Relaxed surfaces of BaSe2Sn2Te (P-3m1)

Miller indices refer to the conventional cell with roughly a = 4.5 Å, c = 10.8 Å. A slab's termination, or an adsorbate's site, needn't be the most stable one. Unless it was free, the lattice is the bulk crystal's, which may come from another functional.

A (01-12) slab (5 Ba, 10 Se, 10 Sn and 5 Te atoms), relaxed in r2SCAN+rVV10:
30
Lattice="4.476 0 0 0 13.4339 0 0 0 28.6156" pbc="T T F"
Ba 0 13.373 7.882
Se 2.238 2.308 7.959
Te 2.238 6.732 8.034
Sn 0 4.321 8.203
Sn 0 8.911 8.155
Se 2.238 11.113 8.183
Se 0 4.461 10.966
Sn 2.238 6.702 11.026
Sn 2.238 11.238 10.999
Ba 2.238 2.124 11.132
Te 0 8.896 11.136
Se 0 13.229 11.104
Sn 0 13.425 14.234
Se 2.238 2.112 14.337
Ba 0 4.474 14.308
Se 2.238 6.836 14.278
Te 2.238 11.191 14.308
Sn 0 8.957 14.381
Te 0 0.052 17.48
Ba 2.238 6.824 17.483
Se 0 9.153 17.511
Sn 2.238 2.246 17.589
Se 0 4.487 17.65
Sn 2.238 11.144 17.617
Sn 0 4.627 20.413
Se 2.238 11.269 20.432
Sn 0 0.037 20.46
Te 2.238 2.216 20.582
Se 2.238 6.64 20.657
Ba 0 9.009 20.733

A (01-13) slab (10 Ba, 20 Se, 20 Sn and 10 Te atoms), relaxed in r2SCAN+rVV10 with the first 22 atoms held:
60
Lattice="8.952 0 0 -2.238 15.9875 0 0 0 29.1004" pbc="T T F"
Ba 0 0 12.356
Ba 4.476 0 12.356
Se 0 13.702 12.895
Se 4.476 13.702 12.895
Sn 2.238 11.619 13.22
Sn 6.714 11.619 13.22
Te 0 9.404 13.686
Te 4.476 9.404 13.686
Sn 2.238 7.188 14.151
Sn 6.714 7.188 14.151
Se 0 5.105 14.476
Se 4.476 5.105 14.476
Ba 2.238 2.82 15.016
Ba 6.714 2.82 15.016
Se 0 0.534 15.555
Se 4.476 0.534 15.555
Sn 0 14.439 15.88
Sn 4.476 14.439 15.88
Te 2.238 12.223 16.346
Te 6.714 12.223 16.346
Sn 0 10.007 16.811
Sn 4.476 10.007 16.811
Sn 2.261 5.815 8.196
Te 0.073 3.942 8.416
Te 4.427 3.925 8.421
Sn 2.252 1.908 8.956
Sn 6.721 1.243 9.055
Se 2.396 15.406 9.268
Se 6.543 15.388 9.264
Ba 4.463 13.022 9.728
Ba -0.008 13.278 9.678
Se 2.105 10.991 10.414
Se 6.821 10.953 10.417
Sn 0.03 9.064 10.72
Sn 4.608 8.797 10.778
Te 2.276 6.635 11.096
Te 6.71 6.657 11.108
Sn 0.009 4.398 11.393
Sn 4.556 4.513 11.403
Se 6.741 2.229 11.714
Se 2.204 2.284 11.731
Se 2.229 7.996 17.154
Se 6.749 8.059 17.218
Ba 0.036 5.643 17.692
Ba 4.482 5.721 17.668
Se 2.338 3.278 18.079
Se 6.672 3.495 18.222
Sn 0.028 1.039 18.339
Sn 4.258 1.326 18.294
Te -0.038 15.002 18.913
Te 4.53 14.997 18.898
Sn 6.605 12.948 19.222
Sn 2.225 12.563 19.296
Se 0.198 10.644 19.583
Se 4.325 10.667 19.57
Ba 2.248 8.329 20.383
Ba 6.74 8.716 20.356
Se -0.203 6.297 20.784
Se 4.702 6.328 20.788
Sn 6.704 4.549 20.928

A (01-11) slab (8 Ba, 16 Se, 16 Sn and 8 Te atoms), relaxed in r2SCAN+rVV10 with the first 22 atoms held:
48
Lattice="8.952 0 0 -2.238 11.6358 0 0 0 30.4197" pbc="T T F"
Te 0 7.755 12.154
Te 4.476 7.755 12.154
Sn 2.238 9.938 12.753
Sn 6.714 9.938 12.753
Se 2.238 0.303 13.416
Se 6.714 0.303 13.416
Ba 0 2.583 13.981
Ba 4.476 2.583 13.981
Se 2.238 4.862 14.546
Se 6.714 4.862 14.546
Sn 0 6.863 15.21
Sn 4.476 6.863 15.21
Te 2.238 9.046 15.809
Te 6.714 9.046 15.809
Sn 0 11.23 16.408
Sn 4.476 11.23 16.408
Se 0 1.595 17.071
Se 4.476 1.595 17.071
Ba 2.238 3.874 17.636
Ba 6.714 3.874 17.636
Se 0 6.153 18.201
Se 4.476 6.153 18.201
Sn 0.027 4.48 8.296
Te 2.191 6.375 8.551
Te 6.784 6.353 8.572
Sn 0.017 8.339 9.214
Sn 4.503 8.889 9.371
Se 2.379 10.611 9.874
Se 6.579 10.653 9.881
Ba 2.265 1.1 10.252
Ba 6.69 1.334 10.268
Se 0.096 3.498 10.897
Se 4.394 3.488 10.917
Sn 2.362 5.469 11.464
Sn 6.623 5.586 11.501
Sn 6.656 8.035 18.833
Sn 2.18 8.234 18.885
Te 0.02 10.348 19.365
Te 4.445 10.323 19.394
Sn 4.34 0.772 19.774
Sn -0.008 1.223 19.969
Se 2.092 2.964 20.654
Se 6.944 3.024 20.676
Ba 4.501 5.027 21.274
Ba 0.035 5.401 21.331
Se 2.459 7.416 21.744
Se 6.537 7.415 21.69
Sn 4.492 9.084 22.163

A (0001) slab (2 Ba, 4 Se, 4 Sn and 2 Te atoms), relaxed in r2SCAN+rVV10 with the first 6 atoms held:
12
Lattice="4.476 0 0 0 7.7527 0 0 0 26.7712" pbc="T T F"
Sn 0 2.584 11.618
Sn 2.238 6.461 11.618
Se 2.238 1.292 13.284
Se 0 5.168 13.284
Ba 0 0 15.245
Ba 2.238 3.876 15.245
Sn 2.238 1.437 8.324
Te 0 0.002 9.699
Te 2.238 3.851 9.825
Se 0 2.713 17.155
Se 2.238 6.304 17.271
Sn 0 4.947 18.504
